Relaxed structures from a DFT study of Ni on Si's site in SiC (F-43m)

They can include metastable forms and reference structures, such as a clean host or a free molecule. Learned potentials proposed many of the starting structures, and made any amorphous part.

A periodic cell (C108NiSi107, charge -1, net moment 3 μB), relaxed in HSE06:
216
Lattice="0 13.0701 0 -13.0701 0 0 0 0 13.0701" pbc="T T T"
Si -8.719 0 0
Si -4.351 0 0
Ni 0 0 0
Si -10.896 2.174 0.008
Si -6.535 2.178 0
Si -8.711 4.359 0.001
Si -4.359 4.359 -0.001
Si 0 4.351 0
Si -10.892 6.535 0
Si -6.535 6.535 0
Si -2.178 6.535 0
Si -8.711 8.711 -0.001
Si -4.359 8.711 0.001
Si 0 8.719 0
Si -6.535 10.892 0
Si -2.175 10.896 0.008
C -11.929 1.141 1.141
C -7.625 1.089 1.089
C -3.269 1.09 1.091
C -9.792 3.278 1.088
C -5.447 3.269 1.09
C -1.091 3.269 1.091
C -11.981 5.446 1.089
C -7.622 5.448 1.09
C -3.269 5.447 1.09
C -9.801 7.623 1.09
C -5.449 7.621 1.09
C -1.089 7.624 1.089
C -11.98 9.801 1.091
C -7.623 9.801 1.09
C -3.278 9.792 1.088
C -1.142 11.929 1.142
C -9.801 11.98 1.09
C -5.446 11.981 1.089
Si -10.896 0.008 2.174
Si -6.535 0 2.178
Si -13.062 2.174 2.174
Si -8.716 2.179 2.179
Si -4.354 2.176 2.176
Si -10.891 4.354 2.179
Si -6.535 4.356 2.178
Si -2.176 4.354 2.176
Si -8.714 6.535 2.178
Si -4.357 6.535 2.178
Si 0 6.535 2.178
Si -10.894 8.716 2.176
Si -6.535 8.713 2.178
Si -2.179 8.715 2.179
Si -8.716 10.894 2.176
Si -4.355 10.891 2.179
Si -0.008 10.896 2.175
Si -2.175 13.062 2.175
C -9.793 1.088 3.278
C -5.447 1.09 3.269
C -1.09 1.09 3.269
C -11.982 3.278 3.278
C -7.623 3.269 3.269
C -3.268 3.268 3.268
C -9.801 5.447 3.269
C -5.446 5.446 3.268
C -1.09 5.447 3.269
C -11.98 7.623 3.269
C -7.624 7.624 3.268
C -3.269 7.623 3.269
C -9.802 9.802 3.268
C -5.447 9.801 3.269
C -1.088 9.792 3.278
C -11.98 11.98 3.269
C -7.623 11.98 3.269
C -3.278 11.982 3.278
Si -8.711 0.001 4.359
Si -4.359 -0.001 4.359
Si 0 0 4.351
Si -10.891 2.179 4.355
Si -6.535 2.178 4.357
Si -2.176 2.176 4.354
Si -8.714 4.356 4.356
Si -4.356 4.356 4.356
Si 0.001 4.359 4.359
Si -10.892 6.535 4.357
Si -6.535 6.535 4.357
Si -2.178 6.535 4.357
Si -8.714 8.714 4.356
Si -4.357 8.714 4.357
Si -0.001 8.711 4.359
Si -10.894 10.894 4.354
Si -6.535 10.892 4.357
Si -2.179 10.891 4.355
C -11.981 1.089 5.446
C -7.622 1.089 5.449
C -3.269 1.09 5.447
C -9.801 3.269 5.447
C -5.446 3.268 5.446
C -1.09 3.269 5.447
C -11.981 5.448 5.449
C -7.624 5.446 5.446
C -3.268 5.446 5.446
C -9.802 7.624 5.446
C -5.446 7.624 5.446
C -1.09 7.621 5.449
C -11.98 9.801 5.447
C -7.624 9.802 5.446
C -3.269 9.801 5.447
C -9.801 11.98 5.447
C -5.449 11.98 5.449
C -1.089 11.981 5.446
Si -10.892 0 6.535
Si -6.535 0 6.535
Si -2.178 0 6.535
Si -8.713 2.178 6.535
Si -4.357 2.178 6.535
Si 0 2.178 6.535
Si -10.892 4.357 6.535
Si -6.535 4.357 6.535
Si -2.178 4.357 6.535
Si -8.714 6.535 6.535
Si -4.357 6.535 6.535
Si 0 6.535 6.535
Si -10.892 8.713 6.535
Si -6.535 8.713 6.535
Si -2.178 8.713 6.535
Si -8.714 10.892 6.535
Si -4.357 10.892 6.535
Si 0 10.892 6.535
C -9.801 1.09 7.623
C -5.449 1.089 7.622
C -1.089 1.089 7.625
C -11.98 3.269 7.623
C -7.624 3.268 7.624
C -3.269 3.269 7.623
C -9.802 5.446 7.624
C -5.446 5.446 7.624
C -1.09 5.448 7.622
C -11.981 7.622 7.622
C -7.624 7.624 7.624
C -3.268 7.624 7.624
C -9.801 9.801 7.623
C -5.446 9.802 7.624
C -1.09 9.801 7.623
C -11.981 11.981 7.625
C -7.622 11.98 7.622
C -3.269 11.98 7.623
Si -8.711 -0.001 8.711
Si -4.359 0.001 8.711
Si 0 0 8.719
Si -10.894 2.176 8.716
Si -6.535 2.178 8.713
Si -2.179 2.179 8.716
Si -8.714 4.356 8.714
Si -4.356 4.356 8.714
Si -0.001 4.359 8.711
Si -10.892 6.535 8.713
Si -6.535 6.535 8.714
Si -2.178 6.535 8.714
Si -8.714 8.714 8.714
Si -4.356 8.714 8.714
Si 0.001 8.711 8.711
Si -10.891 10.891 8.716
Si -6.535 10.892 8.714
Si -2.176 10.894 8.716
C -11.98 1.09 9.801
C -7.623 1.09 9.801
C -3.278 1.088 9.792
C -9.802 3.268 9.802
C -5.447 3.269 9.801
C -1.088 3.278 9.793
C -11.98 5.447 9.801
C -7.624 5.446 9.802
C -3.269 5.447 9.801
C -9.801 7.623 9.801
C -5.446 7.624 9.802
C -1.09 7.623 9.801
C -11.982 9.792 9.792
C -7.623 9.801 9.801
C -3.268 9.802 9.802
C -9.793 11.982 9.793
C -5.447 11.98 9.801
C -1.091 11.98 9.801
Si -6.535 0 10.892
Si -2.174 0.008 10.896
Si -8.716 2.176 10.894
Si -4.354 2.179 10.891
Si -0.008 2.174 10.896
Si -10.894 4.354 10.894
Si -6.535 4.357 10.892
Si -2.179 4.354 10.891
Si -8.713 6.535 10.892
Si -4.357 6.535 10.892
Si 0 6.535 10.892
Si -10.891 8.716 10.891
Si -6.535 8.713 10.892
Si -2.176 8.716 10.894
Si -13.062 10.896 10.896
Si -8.716 10.891 10.891
Si -4.354 10.894 10.894
Si -10.896 13.062 10.896
C -1.141 1.141 11.929
C -11.929 11.929 11.929
C -9.801 1.091 11.98
C -5.446 1.089 11.981
C -11.98 3.269 11.98
C -7.623 3.269 11.98
C -3.278 3.278 11.982
C -9.801 5.447 11.98
C -5.449 5.448 11.981
C -1.089 5.446 11.981
C -11.981 7.624 11.981
C -7.622 7.622 11.981
C -3.269 7.623 11.98
C -9.793 9.792 11.982
C -5.447 9.801 11.98
C -1.091 9.801 11.98
C -7.625 11.981 11.981
C -3.269 11.98 11.98
Si -2.174 2.174 13.062
Si -10.896 10.896 13.062

A periodic cell (C108NiSi107, net moment 2 μB), relaxed in HSE06:
216
Lattice="0 13.0701 0 -13.0701 0 0 0 0 13.0701" pbc="T T T"
Si -4.358 -0.001 0.002
Si -10.883 2.187 -0.001
Si -6.536 2.179 0.001
Si -2.18 2.18 0.033
Si -13.068 4.358 0.002
Si -8.708 4.362 0
Si -4.357 4.357 0.006
Si -10.891 6.537 0
Si -6.535 6.535 0.001
Si -2.179 6.536 0.001
Si -8.713 8.714 0
Si -4.362 8.709 0
Si -6.536 10.892 0
Ni -13.051 13.051 0.019
C -7.625 1.09 1.089
C -3.275 1.09 1.097
C -11.951 1.156 1.119
C -9.792 3.279 1.089
C -5.447 3.268 1.091
C -1.089 3.275 1.097
C -11.98 5.447 1.09
C -7.622 5.449 1.09
C -3.268 5.448 1.091
C -9.803 7.626 1.089
C -5.449 7.622 1.09
C -1.09 7.625 1.089
C -11.983 9.806 1.087
C -7.625 9.803 1.089
C -3.279 9.792 1.089
C -9.805 11.984 1.086
C -5.447 11.981 1.09
C -1.155 11.951 1.119
Si -10.897 0.002 2.173
Si -6.536 0.001 2.179
Si -2.186 0.002 2.187
Si -8.713 2.182 2.178
Si -4.362 2.18 2.184
Si -0.001 2.187 2.187
Si -10.89 4.358 2.18
Si -6.536 4.359 2.18
Si -2.18 4.362 2.184
Si -8.713 6.537 2.179
Si -4.359 6.536 2.18
Si 0 6.537 2.179
Si -10.894 8.716 2.176
Si -6.537 8.714 2.179
Si -2.181 8.713 2.177
Si -8.716 10.894 2.176
Si -4.358 10.891 2.18
Si -0.002 10.897 2.173
C -9.802 1.093 3.269
C -5.449 1.09 3.271
C -1.092 1.093 3.271
C -11.981 3.279 3.278
C -7.624 3.269 3.269
C -3.269 3.269 3.27
C -9.802 5.448 3.268
C -5.446 5.446 3.269
C -1.09 5.449 3.271
C -11.981 7.626 3.267
C -7.625 7.625 3.268
C -3.269 7.624 3.269
C -9.804 9.805 3.266
C -5.448 9.802 3.268
C -1.092 9.802 3.269
C -11.984 11.984 3.264
C -7.626 11.981 3.267
C -3.278 11.982 3.278
Si -8.714 0.001 4.356
Si -4.362 0 4.362
Si -0.002 0.002 4.355
Si -10.893 2.182 4.357
Si -6.536 2.18 4.359
Si -2.179 2.179 4.359
Si -8.713 4.358 4.357
Si -4.357 4.358 4.359
Si 0 4.362 4.362
Si -10.892 6.537 4.357
Si -6.536 6.536 4.357
Si -2.179 6.536 4.359
Si -8.715 8.715 4.356
Si -4.358 8.713 4.357
Si 0 8.714 4.357
Si -10.894 10.894 4.354
Si -6.537 10.892 4.357
Si -2.181 10.893 4.357
C -11.981 1.09 5.445
C -7.623 1.09 5.447
C -3.269 1.09 5.448
C -9.801 3.269 5.447
C -5.445 3.268 5.448
C -1.09 3.269 5.448
C -11.98 5.449 5.448
C -7.623 5.446 5.447
C -3.267 5.445 5.448
C -9.802 7.625 5.445
C -5.446 7.624 5.447
C -1.09 7.624 5.447
C -11.981 9.804 5.445
C -7.625 9.803 5.445
C -3.269 9.801 5.447
C -9.803 11.981 5.445
C -5.449 11.981 5.448
C -1.09 11.981 5.445
Si -10.891 0.001 6.534
Si -6.535 -0.001 6.536
Si -2.178 0 6.534
Si -8.712 2.18 6.534
Si -4.355 2.178 6.537
Si 0.001 2.179 6.534
Si -10.89 4.359 6.534
Si -6.534 4.357 6.536
Si -2.178 4.356 6.537
Si -8.713 6.536 6.534
Si -4.357 6.534 6.536
Si 0.001 6.535 6.536
Si -10.892 8.714 6.533
Si -6.536 8.713 6.534
Si -2.179 8.712 6.534
Si -8.714 10.892 6.533
Si -4.358 10.89 6.534
Si 0 10.892 6.534
C -9.8 1.09 7.621
C -5.443 1.089 7.627
C -1.088 1.088 7.625
C -11.979 3.268 7.623
C -7.622 3.267 7.625
C -3.265 3.265 7.629
C -9.801 5.446 7.624
C -5.444 5.444 7.626
C -1.089 5.444 7.627
C -11.98 7.622 7.621
C -7.623 7.624 7.624
C -3.267 7.622 7.625
C -9.802 9.802 7.622
C -5.446 9.801 7.624
C -1.09 9.8 7.621
C -11.98 11.981 7.624
C -7.622 11.981 7.621
C -3.268 11.979 7.623
Si -8.708 0 8.709
Si -10.886 2.18 8.709
Si -6.533 2.178 8.715
Si -2.174 2.174 8.716
Si -13.064 4.357 8.714
Si -8.711 4.358 8.713
Si -4.354 4.355 8.716
Si -10.89 6.536 8.712
Si -6.534 6.534 8.713
Si -2.178 6.533 8.715
Si -8.713 8.713 8.712
Si -4.357 8.711 8.713
Si 0 8.709 8.708
Si -10.89 10.891 8.712
Si -6.536 10.89 8.712
Si -2.18 10.886 8.709
Si -13.068 13.069 8.712
Si -4.357 13.065 8.714
C -11.973 1.089 9.796
C -7.622 1.09 9.801
C -3.262 1.086 9.808
C -9.8 3.269 9.801
C -5.441 3.265 9.805
C -1.086 3.263 9.808
C -11.979 5.448 9.802
C -7.622 5.445 9.803
C -3.265 5.442 9.805
C -9.801 7.624 9.801
C -5.445 7.622 9.803
C -1.09 7.622 9.801
C -11.981 9.792 9.792
C -7.623 9.801 9.801
C -3.269 9.8 9.801
C -9.792 11.982 9.792
C -5.447 11.979 9.802
C -1.089 11.973 9.796
Si -10.883 0.001 10.884
Si -6.536 0 10.892
Si -13.037 2.18 10.891
Si -8.711 2.179 10.891
Si -4.354 2.174 10.896
Si -10.886 4.362 10.89
Si -6.533 4.356 10.892
Si -2.174 4.355 10.896
Si -8.712 6.536 10.891
Si -4.355 6.533 10.892
Si 0.001 6.536 10.892
Si -10.892 8.713 10.889
Si -6.536 8.712 10.891
Si -2.179 8.711 10.891
Si -8.713 10.893 10.889
Si -4.362 10.886 10.89
Si -0.001 10.883 10.884
Si -2.179 13.037 10.891
C -11.95 11.95 11.916
C -9.799 1.093 11.978
C -5.445 1.088 11.982
C -1.118 1.118 11.953
C -11.973 3.275 11.981
C -7.622 3.269 11.98
C -3.263 3.263 11.984
C -9.8 5.449 11.98
C -5.443 5.444 11.982
C -1.088 5.446 11.982
C -11.981 7.625 11.981
C -7.623 7.624 11.98
C -3.269 7.622 11.98
C -9.801 9.801 11.978
C -5.449 9.8 11.98
C -1.092 9.8 11.978
C -7.625 11.981 11.981
C -3.275 11.973 11.981
Si -8.715 0.002 13.068
Si -0.002 8.715 13.068
Si -10.896 10.897 13.068
Si -2.186 10.883 13.069

A periodic cell (C108NiSi107, charge +1, net moment 1 μB), relaxed in HSE06:
216
Lattice="0 13.0701 0 -13.0701 0 0 0 0 13.0701" pbc="T T T"
Si -4.359 -0.001 0.001
Si -6.533 2.18 -0.001
Si -2.178 2.182 0.03
Si -4.355 4.356 0.005
Si -10.89 6.537 -0.001
Si -6.535 6.535 0
Si -2.179 6.536 0
Si -8.714 8.715 0.005
Si -4.362 8.708 -0.001
Si -0.001 8.71 0.001
Si -10.89 10.89 0.031
Si -6.534 10.891 0
Ni -0.029 13.045 0.025
C -11.957 1.116 1.075
C -7.624 1.089 1.088
C -3.268 1.086 1.093
C -9.801 3.269 1.085
C -5.445 3.267 1.089
C -1.09 3.276 1.09
C -11.981 5.447 1.088
C -7.625 5.445 1.089
C -3.268 5.447 1.089
C -9.803 7.625 1.089
C -5.449 7.622 1.09
C -1.09 7.625 1.09
C -11.984 9.8 1.094
C -7.623 9.803 1.089
C -3.276 9.794 1.093
C -1.132 11.932 1.139
C -9.796 11.98 1.09
C -5.445 11.981 1.09
Si -6.534 0 2.179
Si -2.192 0.004 2.194
Si -8.713 2.178 2.173
Si -4.361 2.18 2.182
Si -0.032 2.182 2.18
Si -10.892 4.358 2.173
Si -6.536 4.357 2.178
Si -2.184 4.365 2.183
Si -8.713 6.534 2.178
Si -4.36 6.534 2.18
Si 0 6.536 2.179
Si -10.889 8.708 2.183
Si -6.536 8.711 2.18
Si -2.181 8.708 2.182
Si -13.066 10.874 2.196
Si -8.706 10.887 2.183
Si -4.361 10.889 2.181
Si -10.89 13.039 2.18
C -9.811 1.09 3.257
C -5.447 1.089 3.268
C -1.094 1.087 3.27
C -11.98 3.26 3.258
C -7.627 3.266 3.265
C -3.267 3.268 3.267
C -9.804 5.444 3.265
C -5.447 5.444 3.268
C -1.09 5.447 3.268
C -11.981 7.623 3.269
C -7.626 7.623 3.268
C -3.27 7.622 3.27
C -9.802 9.802 3.268
C -5.448 9.801 3.269
C -1.093 9.792 3.278
C -11.984 11.976 3.27
C -7.623 11.981 3.267
C -3.276 11.977 3.276
Si -4.362 0.001 4.362
Si -10.894 2.176 4.355
Si -6.536 2.179 4.356
Si -2.183 2.181 4.362
Si -8.713 4.357 4.355
Si -4.358 4.357 4.358
Si -0.005 4.357 4.356
Si -10.891 6.534 4.356
Si -6.536 6.534 4.357
Si -2.18 6.534 4.359
Si -8.713 8.712 4.358
Si -4.359 8.711 4.359
Si 0.001 8.707 4.363
Si -10.889 10.887 4.362
Si -6.536 10.89 4.359
Si -2.181 10.888 4.362
Si -8.714 13.065 4.355
Si -0.001 13.069 4.36
C -11.982 1.089 5.444
C -7.626 1.089 5.442
C -3.269 1.089 5.447
C -9.804 3.266 5.441
C -5.446 3.266 5.446
C -1.089 3.267 5.445
C -11.981 5.444 5.442
C -7.625 5.445 5.445
C -3.268 5.444 5.447
C -9.803 7.624 5.446
C -5.447 7.623 5.447
C -1.09 7.621 5.449
C -11.981 9.801 5.447
C -7.626 9.802 5.447
C -3.27 9.801 5.449
C -9.803 11.981 5.445
C -5.449 11.98 5.448
C -1.09 11.98 5.446
Si -10.89 0.001 6.533
Si -6.535 0 6.535
Si -2.179 0 6.534
Si -8.711 2.18 6.531
Si -4.356 2.179 6.536
Si 0.001 2.18 6.533
Si -10.89 4.359 6.531
Si -6.534 4.358 6.534
Si -2.179 4.357 6.536
Si -8.712 6.536 6.534
Si -4.358 6.534 6.536
Si 0 6.535 6.535
Si -10.891 8.714 6.536
Si -6.536 8.713 6.536
Si -2.18 8.711 6.536
Si -8.713 10.892 6.536
Si -4.36 10.89 6.536
Si 0 10.891 6.534
C -9.799 1.091 7.619
C -5.442 1.09 7.626
C -1.088 1.09 7.623
C -11.979 3.271 7.619
C -7.622 3.268 7.622
C -3.265 3.266 7.626
C -9.802 5.448 7.622
C -5.445 5.445 7.625
C -1.089 5.446 7.624
C -11.981 7.628 7.626
C -7.625 7.625 7.625
C -3.268 7.623 7.626
C -9.804 9.805 7.626
C -5.447 9.802 7.626
C -1.09 9.802 7.623
C -11.981 11.982 7.623
C -7.625 11.982 7.625
C -3.268 11.981 7.623
Si -13.067 0.003 8.706
Si -8.709 0.006 8.709
Si -10.883 2.188 8.7
Si -6.531 2.18 8.711
Si -2.173 2.179 8.712
Si -13.064 4.363 8.707
Si -8.709 4.361 8.709
Si -4.355 4.357 8.713
Si -10.89 6.539 8.711
Si -6.534 6.536 8.713
Si -2.179 6.534 8.713
Si -8.713 8.716 8.714
Si -4.358 8.712 8.713
Si -0.005 8.714 8.713
Si -10.892 10.897 8.712
Si -6.536 10.892 8.713
Si -2.184 10.887 8.705
Si -4.355 13.066 8.714
C -11.973 1.098 9.788
C -7.62 1.091 9.8
C -3.257 1.09 9.81
C -9.798 3.272 9.798
C -5.441 3.266 9.804
C -1.085 3.271 9.799
C -7.622 5.448 9.802
C -3.266 5.444 9.804
C -11.979 5.451 9.799
C -9.804 7.629 9.804
C -5.446 7.624 9.804
C -1.089 7.625 9.803
C -11.98 9.812 9.81
C -7.627 9.805 9.805
C -3.267 9.803 9.803
C -9.801 11.985 9.801
C -5.445 11.981 9.803
C -1.09 11.98 9.794
Si -10.876 0.035 10.875
Si -6.533 0.001 10.89
Si -13.037 2.198 10.872
Si -8.701 2.187 10.883
Si -4.355 2.176 10.894
Si -10.883 4.37 10.882
Si -6.531 4.359 10.89
Si -2.173 4.358 10.891
Si -8.711 6.539 10.89
Si -4.356 6.534 10.891
Si 0.001 6.537 10.89
Si -10.894 8.715 10.894
Si -6.536 8.714 10.891
Si -2.183 8.708 10.889
Si -8.713 10.897 10.892
Si -4.361 10.888 10.89
Si -0.032 10.89 10.888
Si -2.178 13.041 10.888
C -9.79 1.097 11.973
C -5.443 1.088 11.982
C -1.071 1.118 11.952
C -11.973 3.282 11.972
C -7.62 3.27 11.979
C -3.257 3.26 11.98
C -5.442 5.444 11.981
C -1.088 5.447 11.981
C -9.799 5.451 11.979
C -11.982 7.626 11.982
C -7.626 7.628 11.981
C -3.269 7.623 11.981
C -9.811 9.813 11.98
C -5.447 9.802 11.981
C -1.094 9.8 11.983
C -11.957 11.995 11.954
C -7.624 11.983 11.981
C -3.268 11.977 11.984
Si -10.877 2.195 13.035
Si -8.707 0.003 13.067
Si -13.067 4.364 13.067
Si -8.709 4.362 13.064
Si -2.192 10.876 13.067

A periodic cell (C108NiSi107, charge +2), relaxed in HSE06:
216
Lattice="0 13.0701 0 -13.0701 0 0 0 0 13.0701" pbc="T T T"
Si -8.703 0 0
Si -4.367 0 0
Ni 0 0 0
Si -6.535 2.18 0
Si -2.194 2.194 0.04
Si -4.36 4.36 0.007
Si 0 4.367 0
Si -10.89 6.535 0
Si -6.535 6.535 0
Si -2.18 6.535 0
Si -8.711 8.71 0.007
Si 0 8.703 0
Si -10.876 10.876 0.04
Si -6.535 10.89 0
C -11.974 1.096 1.096
C -7.624 1.089 1.089
C -3.276 1.092 1.092
C -9.809 3.261 1.091
C -5.448 3.268 1.09
C -1.092 3.276 1.092
C -11.981 5.446 1.089
C -7.626 5.444 1.09
C -3.268 5.448 1.09
C -9.802 7.622 1.09
C -5.444 7.626 1.09
C -1.089 7.624 1.089
C -11.978 9.794 1.092
C -7.622 9.802 1.09
C -3.261 9.809 1.091
C -9.794 11.978 1.092
C -5.446 11.981 1.089
C -1.096 11.974 1.096
Si -6.535 0 2.18
Si -2.194 0.04 2.194
Si -8.71 2.176 2.176
Si -4.369 2.187 2.187
Si -0.04 2.194 2.194
Si -10.894 4.36 2.176
Si -6.537 4.358 2.18
Si -2.187 4.369 2.187
Si -8.712 6.533 2.18
Si -4.358 6.537 2.18
Si 0 6.535 2.18
Si -10.883 8.701 2.187
Si -6.533 8.712 2.18
Si -2.176 8.71 2.176
Si -13.03 10.876 2.194
Si -8.701 10.883 2.187
Si -4.36 10.894 2.176
Si -10.876 13.03 2.194
C -9.809 1.091 3.261
C -5.448 1.089 3.268
C -1.092 1.092 3.276
C -11.979 3.261 3.261
C -7.627 3.266 3.266
C -3.269 3.269 3.269
C -9.804 5.443 3.266
C -5.446 5.446 3.267
C -1.09 5.448 3.268
C -11.981 7.622 3.268
C -7.624 7.624 3.267
C -3.266 7.627 3.266
C -9.801 9.801 3.269
C -5.443 9.804 3.266
C -1.091 9.809 3.261
C -11.978 11.978 3.276
C -7.622 11.981 3.268
C -3.261 11.979 3.261
Si -4.36 0.007 4.36
Si 0 0 4.367
Si -10.894 2.176 4.36
Si -6.537 2.18 4.358
Si -2.187 2.187 4.369
Si -8.713 4.357 4.357
Si -4.36 4.36 4.36
Si -0.007 4.36 4.36
Si -10.89 6.533 4.358
Si -6.535 6.535 4.358
Si -2.18 6.537 4.358
Si -13.063 8.71 4.36
Si -8.71 8.71 4.36
Si -4.357 8.713 4.357
Si -10.883 10.883 4.369
Si -6.533 10.89 4.358
Si -2.176 10.894 4.36
Si -8.711 13.063 4.36
C -11.981 1.089 5.446
C -7.626 1.089 5.444
C -3.268 1.089 5.448
C -9.804 3.266 5.443
C -5.446 3.267 5.446
C -1.09 3.268 5.448
C -11.981 5.444 5.444
C -7.625 5.445 5.445
C -3.267 5.446 5.446
C -9.803 7.624 5.446
C -5.445 7.625 5.445
C -1.09 7.626 5.444
C -11.981 9.802 5.448
C -7.624 9.803 5.446
C -3.266 9.804 5.443
C -9.802 11.981 5.448
C -5.444 11.981 5.444
C -1.089 11.981 5.446
Si -10.89 0 6.535
Si -6.535 0 6.535
Si -2.18 0 6.535
Si -8.712 2.18 6.533
Si -4.358 2.18 6.537
Si 0 2.18 6.535
Si -10.89 4.358 6.533
Si -6.535 4.358 6.535
Si -2.18 4.358 6.537
Si -8.712 6.535 6.535
Si -4.358 6.535 6.535
Si 0 6.535 6.535
Si -10.89 8.712 6.537
Si -6.535 8.712 6.535
Si -2.18 8.712 6.533
Si -8.712 10.89 6.537
Si -4.358 10.89 6.533
Si 0 10.89 6.535
C -9.802 1.089 7.622
C -5.444 1.089 7.626
C -1.089 1.089 7.624
C -11.981 3.268 7.622
C -7.624 3.267 7.624
C -3.266 3.266 7.627
C -9.803 5.446 7.624
C -5.445 5.445 7.625
C -1.09 5.444 7.626
C -11.981 7.626 7.626
C -7.625 7.625 7.625
C -3.267 7.624 7.624
C -9.804 9.804 7.627
C -5.446 9.803 7.624
C -1.09 9.802 7.622
C -11.981 11.981 7.624
C -7.626 11.981 7.626
C -3.268 11.981 7.622
Si -8.711 0.007 8.711
Si 0 0 8.703
Si -10.883 2.187 8.701
Si -6.533 2.18 8.712
Si -2.176 2.176 8.71
Si -13.063 4.36 8.711
Si -8.71 4.36 8.71
Si -4.357 4.357 8.713
Si -10.89 6.537 8.712
Si -6.535 6.535 8.712
Si -2.18 6.533 8.712
Si -8.713 8.713 8.713
Si -4.36 8.71 8.71
Si -0.007 8.71 8.711
Si -10.894 10.894 8.71
Si -6.537 10.89 8.712
Si -2.187 10.883 8.701
Si -4.36 13.063 8.711
C -11.978 1.092 9.794
C -7.622 1.089 9.802
C -3.261 1.091 9.809
C -9.801 3.269 9.801
C -5.443 3.266 9.804
C -1.091 3.261 9.809
C -11.981 5.448 9.802
C -7.624 5.446 9.803
C -3.266 5.443 9.804
C -9.804 7.627 9.804
C -5.446 7.624 9.803
C -1.09 7.622 9.802
C -11.979 9.809 9.809
C -7.627 9.804 9.804
C -3.269 9.801 9.801
C -9.809 11.979 9.809
C -5.448 11.981 9.802
C -1.092 11.978 9.794
Si -10.876 0.04 10.876
Si -6.535 0 10.89
Si -13.03 2.194 10.876
Si -8.701 2.187 10.883
Si -4.36 2.176 10.894
Si -10.883 4.369 10.883
Si -6.533 4.358 10.89
Si -2.176 4.36 10.894
Si -8.712 6.537 10.89
Si -4.358 6.533 10.89
Si 0 6.535 10.89
Si -10.894 8.71 10.894
Si -6.537 8.712 10.89
Si -2.187 8.701 10.883
Si -8.71 10.894 10.894
Si -4.369 10.883 10.883
Si -0.04 10.876 10.876
Si -2.194 13.03 10.876
C -9.794 1.092 11.978
C -5.446 1.089 11.981
C -1.096 1.096 11.974
C -11.978 3.276 11.978
C -7.622 3.268 11.981
C -3.261 3.261 11.979
C -9.802 5.448 11.981
C -5.444 5.444 11.981
C -1.089 5.446 11.981
C -11.981 7.624 11.981
C -7.626 7.626 11.981
C -3.268 7.622 11.981
C -9.809 9.809 11.979
C -5.448 9.802 11.981
C -1.092 9.794 11.978
C -11.974 11.974 11.974
C -7.624 11.981 11.981
C -3.276 11.978 11.978
Si -10.876 2.194 13.03
Si -2.194 10.876 13.03
Si -8.711 4.36 13.063
Si -4.36 8.71 13.063
